Relaxed structures from a DFT study of the aqueous equilibrium [RuO(O2)(OH)2(H2O)] + H2O2 ⇌ [RuO(HO2)(O2)(OH)(H2O)2]; ligand, in any protonation state: peroxide

They can include metastable forms and fragments. Learned potentials proposed many of the starting structures.

A dissolved species (4 H, 7 O and 1 Ru atoms, triplet), relaxed in B3LYP-D4 in a continuum of water:
12
pbc="F F F"
Ru -0.115 0.205 -0.591
O -2.947 0.08 -0.995
O -1.991 0.95 -0.919
O -0.127 1.33 0.901
O 1.034 1.263 1.741
O 0.484 0.873 -2.024
O -0.819 -1.516 -0.584
O 1.768 -0.649 -0.085
H 0.689 0.811 2.536
H -1.786 -1.439 -0.76
H 2.056 -0.289 0.777
H 1.754 -1.619 0.003

A dissolved species (6 H, 8 O and 1 Ru atoms, triplet), relaxed in B3LYP-D4 in a continuum of water:
15
pbc="F F F"
Ru 0.034 -0.072 0.617
O 2.089 -1.78 -0.445
O 1.994 -0.68 0.259
O -1.864 0.533 0.598
O -2.087 1.802 0.838
O 0.18 -0.414 2.323
O -0.514 -2.035 0.15
O 0.579 1.933 0.916
O 0.035 0.37 -1.552
H -1.264 -2.12 -0.466
H 0.284 -2.391 -0.309
H 1.096 2.32 0.188
H -0.292 2.398 0.932
H -0.842 0.383 -1.973
H 0.572 -0.248 -2.077

A dissolved species (6 H, 8 O and 1 Ru atoms, triplet), relaxed in B3LYP-D4 in a continuum of water:
15
pbc="F F F"
Ru -0.211 0.114 -0.581
O -0.936 1.839 -0.077
O -0.142 2.961 -0.489
O -2.095 -0.654 -0.145
O -2.445 -1.101 1.008
O 1.515 0.816 -0.256
O -0.549 0.19 -2.236
O -0.045 -0.446 1.56
O 0.575 -1.901 -0.87
H 0.742 2.766 -0.118
H -0.941 -0.794 1.804
H 2.184 0.112 -0.169
H 0.112 0.323 2.134
H 0.932 -2.286 -0.05
H 1.303 -1.94 -1.515

A dissolved species (4 H, 7 O and 1 Ru atoms, triplet), relaxed in B3LYP-D4 in a continuum of water:
12
pbc="F F F"
Ru 0.375 0.402 0.439
O 1.785 -1.776 1.52
O 1.567 -0.523 1.776
O -0.918 -0.874 0.865
O -2.152 -0.79 0.142
O 0.368 1.812 1.369
O 1.649 0.201 -0.91
O -0.871 1.296 -1.067
H -2.101 -1.57 -0.446
H 2.458 -0.248 -0.6
H -1.689 0.764 -1.133
H -0.471 1.306 -1.956

A dissolved species (4 H, 7 O and 1 Ru atoms, singlet), relaxed in B3LYP-D4 in a continuum of water:
12
pbc="F F F"
Ru 0.122 0.066 0.535
O 1.655 2.132 -0.644
O 1.66 0.744 -0.387
O -1.624 -0.724 0.544
O -1.658 -2.132 0.641
O 0.484 0.264 2.129
O -0.878 1.462 -0.232
O 0.773 -1.52 -0.239
H 1.875 2.173 -1.596
H -2.262 -2.381 -0.087
H -0.245 2.137 -0.56
H 0.098 -2.22 -0.106

A dissolved species (2 H, 6 O and 1 Ru atoms, singlet), relaxed in B3LYP-D4 in a continuum of water:
9
pbc="F F F"
Ru 0.572 -0.031 0.076
O -0.809 -1.3 0.062
O -0.484 -2.424 0.857
O -0.541 0.939 -1.08
O 0.068 2.146 -1.496
O 1.855 -0.641 -0.818
O 0.576 0.733 1.57
H -0.932 -2.229 1.706
H -0.305 2.807 -0.877

A dissolved species (4 H, 7 O and 1 Ru atoms, singlet), relaxed in B3LYP-D4 in a continuum of water:
12
pbc="F F F"
Ru 0.179 0.088 0.376
O 1.562 1.874 -1.359
O 1.56 0.543 -0.886
O -1.573 -0.607 0.733
O -1.635 -1.983 1.035
O 0.79 0.49 1.849
O -0.889 1.412 -0.431
O 0.669 -1.622 -0.235
H 1.964 2.386 -0.627
H -2.328 -2.304 0.424
H -0.303 1.987 -0.97
H 0.003 -2.264 0.092

A dissolved species (4 H, 7 O and 1 Ru atoms, singlet), relaxed in B3LYP-D4 in a continuum of water:
12
pbc="F F F"
Ru 0.158 0.296 0.561
O -1.665 -1.86 0.952
O -1.489 -0.637 0.268
O -0.563 1.203 -0.963
O 0.305 2.065 -1.668
O -0.036 1.269 1.871
O 0.931 -1.347 1.072
O 1.876 0.532 -0.182
H -1.819 -2.495 0.223
H 0.288 1.693 -2.573
H 0.2 -1.964 1.288
H 1.815 1.247 -0.85

A dissolved species with 12 outer waters (28 H, 19 O and 1 Ru atoms, triplet), relaxed in B3LYP-D4 in a continuum of water:
48
pbc="F F F"
Ru 1.049 -1.039 1.29
O 2.008 -3.71 1.67
O 2.243 -2.493 2.054
O -0.344 -2.252 1.502
O -1.626 -1.91 0.996
O 1.428 -0.032 2.602
O 2.016 -1.009 -0.299
O -0.059 0.527 0.378
H -1.563 -2.198 0.03
H 2.664 -1.763 -0.431
H -0.889 0.829 0.867
H -0.36 0.305 -0.558
O -1.002 0.075 -2.03
H -0.428 0.51 -2.712
H -1.802 0.638 -1.887
O -2.224 1.475 1.491
H -2.667 0.801 2.061
H -1.948 2.218 2.087
O 1.045 -4.195 -1.739
H 0.988 -4.584 -2.624
H 0.281 -3.574 -1.684
O 3.461 -3.117 -1.042
H 2.629 -3.55 -1.365
H 3.959 -2.894 -1.843
O -3.232 -0.649 2.905
H -4.177 -0.837 2.802
H -2.781 -1.246 2.273
O 1.385 2.886 2.846
H 1.476 3.013 1.874
H 1.428 1.916 2.945
O 2.718 1.217 -1.817
H 2.492 0.403 -1.312
H 2.388 1.934 -1.233
O -1.289 3.416 3.149
H -0.31 3.278 3.072
H -1.441 4.329 2.86
O -1.198 -2.535 -1.516
H -1.133 -1.6 -1.851
H -1.937 -2.94 -1.997
O -3.142 1.524 -1.133
H -3.258 2.435 -1.443
H -2.87 1.605 -0.188
O 1.395 2.854 0.058
H 0.821 2.055 0.141
H 0.827 3.535 -0.335
O 0.803 1.121 -3.756
H 0.632 2.024 -4.063
H 1.543 1.205 -3.098

A dissolved species with 12 outer waters (28 H, 19 O and 1 Ru atoms, triplet), relaxed in B3LYP-D4 in a continuum of water:
48
pbc="F F F"
Ru 2.288 -0.972 0.472
O 2.89 -3.718 0.297
O 2.813 -2.784 1.193
O 0.744 -1.811 -0.146
O -0.228 -1.077 -0.878
O 2.3 -0.313 2.036
O 3.845 -0.986 -0.554
O 1.835 0.968 -0.334
H 0.182 -0.991 -1.812
H 4.105 -0.079 -0.897
H 0.907 1.242 -0.055
H 1.833 0.957 -1.306
O -4.251 1.23 2.146
H -5.029 1.697 2.486
H -3.844 1.849 1.486
O -3.052 2.682 0.157
H -3.46 2.251 -0.623
H -2.161 2.265 0.227
O 4.496 1.969 1.553
H 3.775 1.384 1.844
H 4.205 2.86 1.804
O 0.87 -0.872 -3.206
H 1.093 0.052 -3.399
H 1.74 -1.353 -3.183
O -1.764 -1.791 2.921
H -2.032 -1.974 1.981
H -1.22 -2.549 3.18
O 4.801 1.44 -1.146
H 4.695 1.745 -0.212
H 4.213 2.011 -1.664
O -2.532 -2.221 0.349
H -3.325 -1.64 0.224
H -1.827 -1.826 -0.201
O -0.645 1.346 0.442
H -0.797 0.486 -0.003
H -0.592 1.107 1.409
O 3.192 -2.251 -2.996
H 3.87 -2.037 -3.655
H 3.536 -1.892 -2.149
O -4.739 -0.621 0.122
H -4.612 -0.034 -0.654
H -4.645 -0.014 0.894
O -0.361 0.547 3.004
H -0.853 -0.315 3.002
H 0.574 0.292 2.915
O -4.234 1.216 -1.966
H -4.982 1.603 -2.447
H -3.618 0.921 -2.657

A dissolved species with 12 outer waters (30 H, 20 O and 1 Ru atoms, triplet), relaxed in B3LYP-D4 in a continuum of water:
51
pbc="F F F"
Ru 1.062 0.983 1.276
O 3.498 0.818 2.788
O 2.212 0.839 2.968
O -0.268 0.089 2.313
O -1.46 -0.263 1.607
O 0.723 2.615 1.578
O 2.645 1.037 0.189
O -0.152 0.944 -0.444
H -1.373 -1.266 1.56
H 3.411 0.982 0.796
H -0.915 0.372 -0.231
H 0.267 0.634 -1.324
O 1.48 -1.235 0.87
H 0.689 -1.82 0.979
H 1.839 -1.428 -0.039
O 2.81 -2.515 2.963
H 3.47 -3.122 2.597
H 2.459 -2.021 2.187
O 0.442 -3.716 3.694
H 0.551 -4.677 3.75
H 1.342 -3.362 3.484
O 0.937 0.322 -2.688
H 0.284 0.483 -3.42
H 1.61 1.047 -2.727
O -0.967 0.771 -4.548
H -1.516 1.513 -4.182
H -0.638 1.094 -5.4
O -2.446 2.787 -3.459
H -2.04 3.047 -2.588
H -3.34 2.485 -3.242
O -1.759 -4.653 -0.259
H -2.729 -4.632 -0.289
H -1.485 -4.505 -1.178
O 2.796 2.242 -2.222
H 3.679 2.094 -2.594
H 2.828 1.848 -1.313
O -0.728 -2.753 1.435
H -0.4 -3.204 2.254
H -1.102 -3.443 0.836
O 2.34 -1.763 -1.621
H 2.042 -2.632 -1.928
H 1.813 -1.107 -2.137
O -3.259 1.691 2.45
H -4.166 1.349 2.465
H -2.706 0.935 2.154
O -1.222 3.464 -1.136
H -0.8 2.624 -0.86
H -1.857 3.666 -0.407
O -2.959 3.974 0.946
H -3.096 3.143 1.465
H -3.842 4.222 0.633

A dissolved species with 12 outer waters (30 H, 20 O and 1 Ru atoms, triplet), relaxed in B3LYP-D4 in a continuum of water:
51
pbc="F F F"
Ru 1.592 1.297 -0.187
O 3.927 2.343 1.001
O 2.823 1.743 1.287
O 0.064 1.771 0.931
O -0.831 2.769 0.462
O 1.748 2.859 -0.978
O 3.034 0.409 -1.161
O 0.194 0.659 -1.658
H -1.681 2.245 0.458
H 3.477 0.939 -1.869
H 0.35 1.005 -2.575
H 0.125 -0.333 -1.75
O 1.264 -0.609 0.831
H 0.291 -0.868 0.754
H 1.773 -1.342 0.403
O -1.249 -1.254 0.462
H -1.65 -1.84 1.162
H -1.105 -1.778 -0.349
O -3.933 -0.22 2.869
H -4.876 -0.437 2.694
H -3.627 0.265 2.072
O 4.339 1.811 -3.148
H 3.656 2.468 -3.432
H 4.478 1.244 -3.922
O -2.388 -2.497 2.546
H -2.966 -1.721 2.747
H -1.68 -2.482 3.233
O -6.607 -0.913 2.453
H -7.154 -0.179 2.13
H -6.7 -1.599 1.773
O 0.031 -2.018 -1.886
H -0.13 -2.362 -2.778
H 0.953 -2.278 -1.651
O 2.265 3.559 -3.628
H 2.076 3.529 -2.667
H 1.621 2.911 -3.989
O -0.341 -2.429 4.421
H 0.32 -1.747 4.14
H 0.152 -3.263 4.439
O 2.587 -2.182 -0.916
H 3.343 -2.782 -0.833
H 2.945 -1.282 -1.153
O -2.831 0.963 0.534
H -3.463 0.974 -0.201
H -2.269 0.158 0.39
O 1.38 -0.451 3.607
H 1.434 -0.486 2.625
H 2.295 -0.544 3.913
O 0.479 1.492 -4.218
H -0.384 1.694 -4.615
H 0.851 0.785 -4.77
